Relaxed structures from a DFT study of the aqueous cleavage of the Si-O bond of Si(OH)3-OB(OH)3⁻ (a cluster model of borosilicate glass) by HF with H3O⁺; 3 further explicit waters, its parts already together

They can include metastable forms and fragments. Learned potentials proposed many of the starting structures.

The reactants' complex (1 B, 1 F, 16 H, 11 O and 1 Si atoms, singlet), relaxed in B3LYP-D4 in a continuum of water:
30
pbc="F F F"
O -1.046 -0.757 -0.902
B 0.048 -1.639 -0.209
O 0.526 -2.564 -1.256
O -0.584 -2.295 0.909
O 1.158 -0.843 0.208
Si 1.63 0.617 0.696
O 1.089 0.979 2.192
O 3.269 0.715 0.703
O 1.131 1.781 -0.352
F 1.723 -1.596 -3.101
O 0.298 0.684 -2.707
O -2.385 0.754 0.662
O -1.167 3.17 0.268
O -1.133 -0.452 2.807
H -0.679 -0.2 -1.645
H -0.164 -3.167 -1.574
H -1.33 -2.853 0.648
H 0.276 0.507 2.507
H -1.353 -0.778 3.692
H 0.911 1.492 -1.271
H 3.757 0.161 1.33
H 1.214 -2.03 -2.313
H 0.886 -0.019 -3.062
H -0.08 1.148 -3.47
H -2.097 0.439 1.547
H -2.005 1.665 0.573
H -1.045 3.698 1.072
H -1.591 -0.14 -0.273
H -0.974 -1.248 2.235
H -0.284 2.77 0.086

The products' complex (1 B, 1 F, 16 H, 11 O and 1 Si atoms, singlet), relaxed in B3LYP-D4 in a continuum of water:
30
pbc="F F F"
O -0.759 1.426 -0.252
B 0.226 0.856 0.852
O -0.348 1.253 2.121
O 0.331 -0.574 0.742
O 1.532 1.424 0.55
Si 3.056 -1.005 -1.622
O 3.231 -1.578 -3.137
O 2.666 0.572 -1.638
O 2.038 -1.879 -0.725
F 4.546 -1.174 -1.029
O -1.941 -0.348 3.639
O -3.107 0.289 -0.131
O 0.186 1.299 -2.707
O -2.13 -1.765 1.352
H -1.683 1.007 -0.227
H -0.519 2.204 2.177
H -0.507 -1.049 0.925
H 1.364 -1.391 -0.152
H 2.277 0.957 -0.788
H -2.88 -0.552 0.341
H 2.45 -1.661 -3.704
H -0.414 1.346 -1.197
H -1.381 0.297 3.133
H -2.747 0.14 3.866
H -3.429 0.018 -1.004
H 1.562 2.382 0.681
H 1.115 1.031 -2.534
H -0.198 0.568 -3.216
H -2.174 -1.393 2.271
H -2.364 -2.703 1.414

An intermediate (1 B, 1 F, 16 H, 11 O and 1 Si atoms, singlet), relaxed in B3LYP-D4 in a continuum of water:
30
pbc="F F F"
O -0.523 1.206 2.106
B -1.25 0.196 1.343
O -1.67 0.94 -0.028
O -2.493 -0.143 1.984
O -0.406 -0.905 1.05
Si 0.476 -1.781 -0.004
O 0.823 -1.166 -1.547
O 0.978 -3.321 0.417
O 1.992 -1.097 0.614
F -1.008 -2.516 -0.714
O 1.985 1.141 1.653
O -2.911 -0.828 -1.505
O 0.415 1.51 -1.606
O 2.378 2.838 -0.283
H 1.712 2.426 -0.888
H -0.899 1.242 -0.591
H -2.87 -0.951 1.607
H 0.208 -1.48 -2.226
H 2.204 1.825 0.936
H 2.795 -1.338 0.131
H 0.349 -4.01 0.158
H -2.224 0.329 -0.613
H 0.989 1.259 1.873
H 2.037 0.173 1.186
H -3.787 -1.082 -1.175
H -2.307 -1.563 -1.245
H 0.671 0.554 -1.696
H 0.137 1.795 -2.49
H 3.234 2.735 -0.727
H -1.031 2.011 2.279

An intermediate (1 B, 1 F, 16 H, 11 O and 1 Si atoms, singlet), relaxed in B3LYP-D4 in a continuum of water:
30
pbc="F F F"
O -0.318 1.485 2.546
B -0.919 0.457 1.726
O -1.324 1.214 0.335
O -2.165 -0.016 2.261
O 0.043 -0.557 1.436
Si 0.821 -1.439 0.327
O 1.189 -0.746 -1.14
O 1.555 -2.86 0.767
O 2.473 -0.616 1
F -0.578 -2.25 -0.276
O 2.127 1.938 1.439
O -2.473 -0.587 -1.252
O 0.843 1.957 -1.037
O -0.544 -0.978 -3.252
H -1.361 -0.742 -2.764
H -0.551 1.578 -0.187
H -2.446 -0.835 1.83
H 0.571 -0.928 -1.891
H 1.841 2.203 0.541
H 3.272 -0.762 0.469
H 1.038 -3.648 0.544
H -1.842 0.621 -0.283
H 1.27 1.876 1.934
H 2.398 0.383 1.169
H -3.424 -0.771 -1.196
H -2.017 -1.354 -0.846
H 1.1 1.022 -1.232
H 0.75 2.405 -1.891
H -0.388 -0.238 -3.859
H -0.942 2.185 2.783

An intermediate (1 B, 1 F, 16 H, 11 O and 1 Si atoms, singlet), relaxed in B3LYP-D4 in a continuum of water:
30
pbc="F F F"
O 2.366 -1.797 -0.652
B 0.994 -2.171 -0.359
O 0.872 -3.576 -0.1
O 0.102 -1.649 -1.398
O 0.555 -1.403 0.951
Si 0.867 0.293 1.648
O 1.165 -0.457 3.096
O 2.005 0.589 0.495
O -0.785 0.636 1.284
F 1.004 1.849 2.282
O -1.918 1.962 -1.694
O 0.601 1.025 -2.052
O -2.133 -0.532 -0.445
O -1.749 2.942 0.829
H 2.993 -2.298 -0.11
H -0.052 -3.859 -0.065
H 0.149 -2.189 -2.2
H 1.3 0.148 3.84
H 2.307 -0.214 -0.002
H -1.108 1.613 1.219
H -1.858 2.765 -0.141
H -2.276 2.376 -2.493
H 0.2 -2.028 1.602
H -0.979 1.707 -1.906
H 0.425 0.064 -1.923
H 1.137 1.245 -1.268
H -2.286 0.253 -1.017
H -1.359 0.069 0.587
H -1.413 -1.043 -0.902
H -1.126 3.682 0.892

An intermediate (1 B, 1 F, 16 H, 11 O and 1 Si atoms, singlet), relaxed in B3LYP-D4 in a continuum of water:
30
pbc="F F F"
O 1.434 -1.659 0.497
B 0.055 -1.259 0.576
O -0.673 -1.814 -0.682
O -0.684 -1.717 1.722
O -0.02 0.225 0.52
Si -0.914 1.641 1.455
O -1.192 0.657 2.745
O -2.004 1.647 0.174
O 0.526 2.463 1.271
F -1.675 2.963 2.212
O 0.448 -1.107 -2.912
O -2.988 -0.676 -0.817
O 3.487 -0.093 -0.39
O 1.395 1.075 -1.607
H 3.875 0.376 0.364
H -0.214 -1.588 -1.562
H -0.258 -2.469 2.156
H -0.996 -0.296 2.579
H 1.432 2.015 -1.838
H 0.479 3.38 1.579
H -2.677 2.34 0.251
H -1.623 -1.45 -0.745
H 1.189 -1.67 -3.184
H 0.856 -0.262 -2.601
H -2.709 0.199 -0.44
H -3.639 -1.031 -0.193
H 1.545 -2.614 0.38
H 2.282 0.83 -1.235
H 0.461 0.586 -0.275
H 2.801 -0.691 0.001
